Relaxed surfaces of Ca3WO6 (P21/c)

Miller indices refer to the conventional cell with roughly a = 5.6 Å, b = 5.8 Å, c = 9.7 Å, beta = 124.6°. A slab's termination, or an adsorbate's site, needn't be the most stable one. Unless it was free, the lattice is the bulk crystal's, which may come from another functional.

A (010) slab (12 Ca, 24 O and 4 W atoms), relaxed in r2SCAN:
40
Lattice="5.5264 0 0 -0.0433 7.9903 0 0 0 26.9399" pbc="T T F"
O 4.449 4.697 7.733
O 1.579 3.674 8.257
O 4.879 2.182 8.897
W 5.457 3.97 9.004
Ca 2.715 5.571 9.014
Ca 5.429 0.009 9.202
O 0.534 5.882 9.435
Ca 2.688 2.267 9.672
O 3.458 7.522 10.132
O 3.985 4.307 10.337
O 1.253 0.558 10.854
O 0.98 3.586 10.863
Ca 5.485 5.723 11.646
O 3.455 1.789 11.764
W 2.743 7.963 11.907
Ca 2.766 3.94 12.223
Ca 0.119 1.986 12.279
O 2.154 6.189 12.259
O 4.383 7.546 12.762
O 1.846 0.538 13.468
O 4.588 4.534 13.472
O 1.642 3.55 14.178
O 4.939 2.194 14.681
Ca 2.861 5.981 14.661
Ca -0.019 7.935 14.717
W 0.002 3.968 15.033
O 0.67 5.784 15.176
Ca 2.743 1.728 15.294
O 3.994 4.553 16.086
O 3.722 7.582 16.077
O 1.244 0.312 16.603
O 0.717 3.527 16.808
Ca 5.43 6.263 17.267
O 3.319 1.887 17.505
Ca 2.644 4.004 17.738
Ca 5.499 1.576 17.926
W 2.673 7.965 17.936
O 2.094 6.177 18.043
O 4.32 7.67 18.683
O 1.707 0.701 19.207

A (001) slab (12 Ca, 24 O and 4 W atoms), relaxed in r2SCAN with the first 16 atoms held:
40
Lattice="5.5264 0 0 0 5.8141 0 0 0 29.7805" pbc="T T F"
W 0.065 0 12.08
Ca 2.828 2.907 12.08
O 1.637 4.795 12.482
O 0.99 1.599 12.656
O 4.962 5.497 13.876
Ca 2.748 0.341 14.023
Ca 0.167 3.248 14.134
O 3.479 2.59 14.28
O 1.925 4.506 15.5
O 1.278 1.888 15.674
Ca 0.087 0 16.076
W 2.85 2.907 16.076
O 4.421 3.926 16.477
O 3.775 1.308 16.651
O 2.221 3.225 17.871
Ca 0.006 2.566 18.018
O 1.958 4.295 7.335
O 1.277 1.771 7.888
Ca 0.109 5.652 7.931
W 2.624 2.923 8.309
O 3.833 1.426 8.518
O 4.23 4.014 8.632
Ca 5.377 2.5 9.975
O 2.018 3.304 9.982
Ca 2.978 5.556 10.072
O 0.67 0.254 10.255
O 4.634 4.231 11.535
O 4.035 1.063 11.627
Ca 2.951 5.477 18.136
O 0.723 0.304 18.266
O 4.793 4.152 19.596
O 4.066 0.981 19.71
W 0.167 0.007 20.095
Ca 2.838 2.936 20.091
O 1.791 4.893 20.43
O 1.016 1.644 20.618
Ca 3.007 0.479 21.852
Ca 5.448 3.225 21.887
O 5.132 5.497 21.887
O 3.448 2.574 22.213

A (10-2) slab (18 Ca, 36 O and 6 W atoms), relaxed in r2SCAN:
60
Lattice="5.8141 0 0 0 9.74 0 0 0 28.6209" pbc="T T F"
O 4.737 3.824 8.135
Ca 2.925 2.322 8.165
O 3.144 0.006 8.41
O 0.788 1.907 8.56
O 1.84 7.216 8.607
Ca 3.453 5.531 8.876
Ca 5.433 0.032 8.968
O 4.523 7.543 9.132
W 5.759 3.236 9.648
O 1.686 4.134 9.603
W 2.853 8.357 9.612
O 4.274 2.025 9.88
O 1.272 9.173 10.416
O 4.925 4.726 10.563
Ca 0.375 6.673 10.598
O 2.671 6.854 11.024
O 3.888 9.27 11.034
Ca 2.577 1.399 11.243
O 0.48 2.403 11.354
Ca 2.923 4.748 11.862
Ca 5.777 0.124 12.186
O 5.595 7.598 12.67
O 3.277 2.752 12.924
Ca 3.219 8.038 12.961
O 1.099 5.191 13.145
O 1.977 0.393 13.318
Ca 5.543 3.326 13.374
O 4.266 5.478 13.699
O 4.603 0.668 14.01
W 0.069 6.455 14.147
W 2.976 1.575 14.474
O 1.696 7.363 14.611
O 1.359 2.552 14.922
Ca 2.635 4.704 15.247
O 4.884 7.637 15.303
O 4.006 2.839 15.476
O 0.37 5.278 15.697
Ca 0.311 9.732 15.66
O 2.688 0.433 15.951
Ca 2.87 7.906 16.435
Ca 0.016 3.283 16.759
O 3.387 5.627 17.267
Ca 5.485 6.631 17.378
O 5.578 1.176 17.597
O 0.981 8.5 17.587
Ca 3.282 1.357 18.023
O 2.018 3.304 18.058
O 4.179 8.597 18.205
O 1.367 6.005 18.74
O 4.593 3.896 19.018
W 2.852 4.794 18.973
W 5.76 9.413 19.009
O 1.616 0.487 19.489
Ca 0.546 2.499 19.745
Ca 2.526 7.998 19.653
O 4.747 0.815 20.014
O 3.695 6.123 20.061
O 0.237 8.024 20.211
O 1.83 4.206 20.485
Ca 0.018 5.708 20.455

A (011) slab (18 Ca, 36 O and 6 W atoms), relaxed in r2SCAN with the first 22 atoms held:
60
Lattice="5.5264 0 0 -0.0433 9.8818 0 0 0 29.1238" pbc="T T F"
Ca 0 3.421 12.211
Ca 2.742 8.362 12.211
O 4.579 9.596 12.93
Ca 2.865 1.56 13.144
O 3.392 6.396 13.249
O 1.192 4.857 13.502
O 3.688 3.725 13.607
Ca 0.08 6.902 13.695
O 0.651 1.829 13.762
O 1.55 9.148 13.974
W 0.022 0.19 14.562
W 2.763 5.131 14.562
O 3.976 1.114 15.149
Ca 5.446 3.36 15.429
O 4.875 8.434 15.362
O 1.838 6.537 15.517
O 4.335 5.406 15.622
O 2.134 3.866 15.875
Ca 2.661 8.702 15.98
O 0.947 0.666 16.194
Ca 2.785 1.901 16.913
Ca 0 6.842 16.913
Ca 5.232 0.464 7.859
O 4.481 6.338 8.236
O 3.984 2.4 8.425
O 1.345 1.62 8.635
Ca 2.683 7.741 8.716
O 0.494 8.396 8.941
Ca 0.313 3.624 9.032
O 3.504 9.838 9.073
O 1.501 5.783 9.201
W 5.44 6.66 9.746
W 2.889 1.664 9.787
O 1.99 3.168 10.642
O 4.934 4.996 10.629
O 3.888 7.451 10.556
Ca 5.47 9.659 10.884
O 4.38 1.897 10.973
O 2.121 0.503 11.158
Ca 2.695 5.33 11.216
O 0.895 7.292 11.403
O 4.535 3.309 17.733
Ca 2.914 5.08 17.78
O 3.348 9.852 18.002
O 1.176 8.221 18.226
O 3.701 7.161 18.27
O 0.765 5.228 18.506
Ca 0.09 0.357 18.605
O 1.48 2.559 18.629
W 0.046 3.607 19.321
W 2.772 8.584 19.356
Ca 5.493 6.939 19.853
O 4.777 2.115 20.092
O 4.259 4.811 20.124
O 1.811 0.008 20.206
O 4.347 8.818 20.271
Ca 2.603 2.002 20.476
O 2.095 7.228 20.592
O 1.238 3.825 20.906
Ca 2.634 5.361 21.394

A (10-1) slab (12 Ca, 24 O and 4 W atoms), relaxed in r2SCAN:
40
Lattice="5.8141 0 0 0 7.9904 0 0 0 25.6968" pbc="T T F"
O 3.481 0.239 7.744
O 4.093 4.132 8.01
O 0.373 5.786 7.956
O 0.406 2.433 8.289
Ca 5.51 0.061 8.385
Ca 2.73 6.248 8.443
Ca 2.763 2.183 8.451
W 5.771 4.172 8.752
O 1.73 4.349 9.583
O 1.597 7.68 10.012
O 4.322 7.225 10.32
O 5.1 4.245 10.468
O 3.351 1.79 10.683
W 2.933 0.018 11.328
Ca 2.976 4.073 11.413
Ca 0.324 6.139 11.429
Ca 5.534 2.149 11.741
O 2.569 6.255 12.104
O 1.41 0.696 12.441
O 4.09 0.45 12.838
O 1.183 3.65 12.859
O 4.317 3.404 13.255
O 5.476 5.836 13.593
Ca 2.627 1.951 13.955
Ca 0.069 0.027 14.283
Ca 3.231 5.951 14.268
W 0.026 4.082 14.369
O 0.444 2.31 15.013
O 2.193 7.846 15.229
O 1.415 4.866 15.377
O 4.504 4.41 15.685
O 4.637 7.742 16.114
W 2.863 7.919 16.945
Ca 5.67 1.917 17.245
Ca 2.603 4.039 17.312
Ca 5.637 5.842 17.253
O 3.314 1.667 17.407
O 3.28 6.305 17.741
O 1.186 7.959 17.686
O 0.574 3.862 17.953

A (11-3) slab (24 Ca, 48 O and 8 W atoms), relaxed in r2SCAN with the first 30 atoms held:
80
Lattice="8.0215 0 0 0.377 11.3371 0 0 0 26.3713" pbc="T T F"
Ca 2.322 8.265 11.601
Ca 6.207 8.437 11.616
Ca 0.218 0.015 11.774
W 4.229 0.015 11.774
O 2.408 0.608 11.797
Ca 0.407 5.683 11.774
W 4.418 5.683 11.774
O 6.427 10.759 11.751
Ca 2.628 2.929 11.932
Ca 6.513 3.102 11.947
O 6.214 5.584 12.486
O 4.751 1.678 12.615
O 0.625 3.643 12.848
O 4.073 7.272 12.787
O 3.754 4.586 13.215
O 1.274 9.622 13.156
O 4.403 10.565 13.523
O 0.955 6.936 13.584
O 7.921 1.193 13.756
O 6.835 8.624 13.885
Ca 6.537 11.107 14.424
Ca 2.4 11.279 14.439
O 2.243 2.263 14.574
W 0.422 2.856 14.597
Ca 4.433 2.856 14.597
O 6.622 3.449 14.621
W 0.61 8.525 14.597
Ca 4.621 8.525 14.597
Ca 6.842 5.771 14.755
Ca 2.706 5.943 14.77
O 0.826 3.914 7.525
O 0.437 1.152 8.064
O 4.09 5.521 8.154
O 7.864 6.913 8.17
O 6.384 2.941 8.426
Ca 1.87 5.584 8.641
Ca 4.333 7.743 8.658
O 2.095 8.121 8.687
O 6.657 9.219 8.72
W 0.221 2.822 8.819
Ca 4.146 3.181 8.809
Ca 6.292 5.301 8.785
W 8.301 8.436 9.09
Ca 6.521 0.24 9.209
Ca 2.154 0.388 9.407
O 2.085 2.7 9.591
O 0.856 10.16 9.777
O 4.39 0.804 9.962
O 7.997 4.435 10
O 5.263 6.771 10.388
O 7.667 1.737 10.502
O 4.689 4.087 10.783
O 8.181 7.739 10.76
O 4.077 9.698 10.92
O 2.664 5.952 10.986
O 2.363 8.256 15.385
O 0.951 4.51 15.452
O 4.868 6.469 15.611
O 0.339 10.121 15.588
O 5.006 1.134 15.869
O 7.787 7.437 15.983
O 0.261 2.067 16.409
O 5.052 9.774 16.372
O 4.172 4.048 16.594
O 2.566 0.171 16.781
Ca 2.497 2.482 16.964
Ca 6.151 2.631 17.163
W 4.749 5.772 17.281
W 4.43 0.049 17.552
Ca 6.757 8.907 17.586
Ca 0.882 11.027 17.563
O 6.393 4.989 17.651
O 2.932 6.087 17.685
Ca 0.695 6.465 17.714
Ca 3.158 8.624 17.73
O 6.665 11.267 17.945
O 5.186 7.295 18.201
O 0.938 8.687 18.217
O 4.214 1.719 18.307
O 4.202 10.294 18.846

A (100) slab (18 Ca, 36 O and 6 W atoms), relaxed in r2SCAN:
60
Lattice="5.8141 0 0 0 9.6907 0 0 0 28.6901" pbc="T T F"
Ca 3.225 4.367 8.034
O 1.301 3.235 8.147
O 4.304 2.477 8.339
O 1.748 8.505 8.369
Ca 2.46 1.091 8.505
O 4.379 7.969 8.543
O 2.409 6.058 9.235
Ca 0.195 6.659 9.285
O 0.442 1.075 9.369
W 5.812 2.858 9.469
O 5.016 4.668 9.487
W 2.929 7.892 9.589
O 3.153 9.613 10.429
O 1.546 3.199 10.793
O 1.16 7.734 11.003
Ca 5.516 9.571 11.034
O 4.833 2.491 11.117
Ca 3.182 4.884 11.1
O 3.999 7.154 11.138
Ca 2.972 1.668 12.048
Ca 5.58 6.675 12.711
Ca 2.56 8.154 12.732
O 1.102 0.623 12.838
Ca 0.362 3.266 12.84
O 1.753 5.45 12.899
O 4.422 4.734 13.056
O 4.391 9.619 13.136
O 2.521 3.121 13.967
W 2.936 4.938 14.311
O 0.719 8.052 14.286
W 0.029 0.218 14.379
O 3.626 6.795 14.404
O 5.428 2.035 14.723
O 1.515 0.421 15.635
O 1.483 5.227 15.554
O 4.66 9.397 15.791
Ca 3.269 1.889 15.85
O 4.009 4.533 15.852
Ca 5.467 6.692 15.958
Ca 2.673 8.171 15.979
Ca 0.065 3.487 16.642
Ca 0.275 0.272 17.59
O 1.926 2.664 17.573
O 1.091 7.693 17.552
Ca 2.609 5.275 17.656
O 4.067 7.112 17.687
O 4.453 1.956 17.897
O 0.246 5.233 18.261
W 0.022 6.955 19.101
O 2.109 0.487 19.203
W 2.904 2.298 19.221
O 3.349 4.081 19.321
Ca 3.102 8.187 19.405
O 5.316 8.789 19.455
O 1.472 6.877 20.147
Ca 5.367 4.064 20.185
O 4.655 6.341 20.321
O 1.397 2.678 20.351
O 4.208 1.92 20.543
Ca 0.318 0.789 20.656

A (11-1) slab (18 Ca, 36 O and 6 W atoms), relaxed in r2SCAN with the first 20 atoms held:
60
Lattice="7.9904 0 0 0.03 8.0215 0 0 0 26.0165" pbc="T T F"
O 5.847 7.404 11.516
O 0.625 5.398 11.764
O 3.645 5.795 11.762
O 1.837 2.933 11.953
W 0.045 3.604 12.197
Ca 4.04 3.604 12.197
Ca 0.06 7.614 12.197
W 4.055 7.614 12.197
O 6.243 4.274 12.442
O 4.435 1.413 12.633
O 7.455 1.809 12.631
O 2.263 7.825 12.879
Ca 2.002 5.692 13.9
Ca 2.099 1.806 14.031
O 0.455 3.947 14.037
O 4.635 7.091 13.968
Ca 5.982 1.187 14.369
O 3.475 3.924 14.433
O 7.655 7.068 14.364
Ca 6.109 5.323 14.501
O 5.559 3.796 7.33
O 0.347 1.54 7.82
O 1.754 7.284 7.888
Ca 7.895 3.798 8.002
O 3.636 1.97 8.074
Ca 4.012 7.766 8.094
O 6.187 0.089 8.423
W 4.133 3.711 8.406
W 0.076 7.854 8.438
O 2.205 3.989 8.597
O 4.2 5.592 8.805
O 7.717 5.96 8.774
Ca 1.945 1.948 9.82
Ca 2.091 5.887 9.906
O 4.782 3.323 10.07
O 0.409 0.265 10.152
O 7.666 3.257 10.313
Ca 6.038 5.483 10.336
O 3.474 0.14 10.419
Ca 6.082 1.454 10.488
O 5.824 3.204 15.646
O 0.678 1.16 15.819
O 3.595 1.612 15.797
O 1.879 6.732 15.922
W 3.977 3.429 16.232
W 0.084 7.394 16.224
Ca 4.116 7.44 16.187
Ca 0.1 3.358 16.265
O 6.267 0.099 16.423
O 7.44 5.602 16.59
O 4.434 5.248 16.678
O 2.238 3.697 16.962
Ca 2.075 1.378 17.889
O 4.507 2.928 18.024
Ca 2.292 5.922 17.968
O 0.511 7.608 18.054
Ca 6.102 4.604 18.162
Ca 5.983 1.262 18.31
O 3.564 7.757 18.325
O 7.444 2.899 18.375

A (111) slab (24 Ca, 48 O and 8 W atoms), relaxed in r2SCAN:
80
Lattice="8.0215 0 0 -0.4367 11.2926 0 0 0 26.0186" pbc="T T F"
O 3.386 4.492 7.658
O 0.324 2.159 7.801
O -0.199 7.915 7.791
O 3.672 9.564 8.069
O 5.567 11.28 8.202
Ca 5.959 8.709 8.48
Ca 0.191 0.192 8.642
Ca -0.012 5.905 8.567
Ca 2.153 2.744 8.73
Ca 6.463 2.732 8.682
Ca 1.637 8.656 8.714
O 5.805 5.014 8.774
W 3.97 5.527 8.988
W 3.893 11.153 8.97
O 2.312 6.466 9.068
O 1.984 11.255 9.087
O 4.315 1.774 9.167
O 4.754 7.173 9.68
O 0.57 3.975 10.065
O 7.362 9.588 10.177
O 7.476 1.431 10.46
O 3.639 4.601 10.487
O 4.265 10.587 10.637
O -0.185 6.858 10.708
O 1.765 8.724 11.048
Ca 4.232 2.637 11.421
Ca 1.777 5.804 11.439
O 1.955 2.089 11.487
W 0.165 2.844 11.529
Ca 5.93 5.816 11.489
Ca 3.982 8.416 11.524
O 6.376 3.524 11.641
W -0.051 8.532 11.646
Ca 2.049 11.089 11.823
Ca 6.177 11.163 11.967
O 6.148 8.362 12.232
O 0.75 4.244 12.741
O 0.152 10.169 12.659
O 3.6 6.541 12.791
O 4.759 1.016 12.897
O 7.823 1.755 13.121
O 0.525 7.523 13.227
O 3.375 9.82 13.278
O 3.972 3.895 13.36
O 5.998 5.702 13.787
Ca 5.97 2.901 14.052
Ca 2.076 2.975 14.196
W 4.176 5.532 14.372
O 5.77 10.54 14.378
O 2.606 0.682 14.532
Ca 0.143 5.649 14.495
Ca 6.216 8.248 14.53
W 3.96 11.22 14.489
Ca 0.329 0.135 14.598
Ca 2.347 8.26 14.58
O 2.36 5.34 14.97
O 4.31 7.206 15.311
O 7.881 3.477 15.381
O 0.486 9.463 15.531
O 5.107 1.34 15.558
O 4.784 4.476 15.842
O 3.555 10.089 15.954
O 7.392 6.891 16.338
O 0.246 0.998 16.851
O 2.14 2.809 16.932
W 0.231 2.911 17.049
O 1.813 7.598 16.951
W 0.154 8.537 17.031
O 6.341 9.05 17.244
Ca 2.408 0.027 17.289
Ca 6.12 0.039 17.336
Ca 2.488 5.408 17.305
Ca 4.37 2.579 17.376
Ca 6.188 5.356 17.539
Ca 4.136 8.159 17.452
O 6.579 2.784 17.817
O 0.453 4.5 17.95
O 4.237 0.612 18.218
O 4.324 6.149 18.228
O 0.739 9.572 18.361
